Relaxed crystal structures

NbSi2 (P6222), relaxed in PBE:
{"group": "P6_222", "cell": {"a": 4.812, "c": 6.615}, "sites": [["Nb", "3c", 0.5, 0, 0], ["Si", "6i", 0.1592, 0.3184, 0]]}

NbOsSi (Pnma), relaxed in PBE:
{"group": "Pnma", "cell": {"a": 6.328, "b": 3.916, "c": 7.315}, "sites": [["Nb", "4c", 0.0202, 0.25, 0.6794], ["Os", "4c", 0.1547, 0.25, 0.0594], ["Si", "4c", 0.7754, 0.25, 0.125]]}

Nb2W3Si3 (I4/m), relaxed in PBE:
{"group": "I4/m", "cell": {"a": 9.795, "c": 5.045}, "sites": [["W", "4d", 0, 0.5, 0.25], ["Nb", "8h", 0.0776, 0.2235, 0], ["W", "8h", 0.2224, 0.0755, 0.5], ["Si", "4e", 0, 0, 0.2548], ["Si", "8h", 0.1673, 0.6639, 0]]}

Ta4Nb2Si3 (I4/mcm), relaxed in PBE:
{"group": "I4/mcm", "cell": {"a": 6.196, "c": 15.288}, "sites": [["Nb", "8h", 0.1626, 0.6626, 0], ["Ta", "16l", 0.1636, 0.6636, 0.3325], ["Si", "4a", 0, 0, 0.25], ["Si", "8f", 0, 0, 0.0832]]}

NbReSi (P-62m), relaxed in PBE:
{"group": "P-62m", "cell": {"a": 6.864, "c": 3.318}, "sites": [["Nb", "3g", 0.5978, 0, 0.5], ["Re", "3f", 0.2581, 0, 0], ["Si", "2c", "1/3", "2/3", 0], ["Si", "1b", 0, 0, 0.5]]}

Nb4Os7Si6 (Im-3m), relaxed in PBE:
{"group": "Im-3m", "cell": {"a": 7.967}, "sites": [["Nb", "8c", 0.25, 0.25, 0.25], ["Os", "12d", 0.25, 0, 0.5], ["Os", "2a", 0, 0, 0], ["Si", "12e", 0.3092, 0, 0]]}

NbOsSi (Ima2), relaxed in PBE:
{"group": "Ima2", "cell": {"a": 7.364, "b": 11.225, "c": 6.527}, "sites": [["Nb", "4b", 0.25, 0.1965, 0.303], ["Nb", "4b", 0.25, 0.7815, 0.2897], ["Nb", "4b", 0.25, 0.9981, 0.9277], ["Os", "8c", 0.0316, 0.3757, 0.132], ["Os", "4a", 0, 0, 0.262], ["Si", "8c", 0.0031, 0.1667, 1.0079], ["Si", "4b", 0.25, 0.9703, 0.5122]]}

NbOsSi (P-62m), no spin, relaxed in PBE:
{"group": "P-62m", "cell": {"a": 6.412, "c": 3.806}, "sites": [["Nb", "3g", 0.5797, 0, 0.5], ["Os", "3f", 0.2474, 0, 0], ["Si", "2c", "1/3", "2/3", 0], ["Si", "1b", 0, 0, 0.5]]}

Nb2Os4Si3 (Ima2), relaxed in PBE:
{"group": "Ima2", "cell": {"a": 7.263, "b": 11.157, "c": 6.507}, "sites": [["Nb", "4b", 0.25, 0.194, 0.303], ["Os", "4b", 0.25, 0.7869, 0.2694], ["Nb", "4b", 0.25, 0.9997, 0.9139], ["Os", "8c", 0.0368, 0.3773, 0.1365], ["Os", "4a", 0, 0, 0.2545], ["Si", "8c", -0.0055, 0.1727, 0.0067], ["Si", "4b", 0.25, 0.9582, 0.497]]}
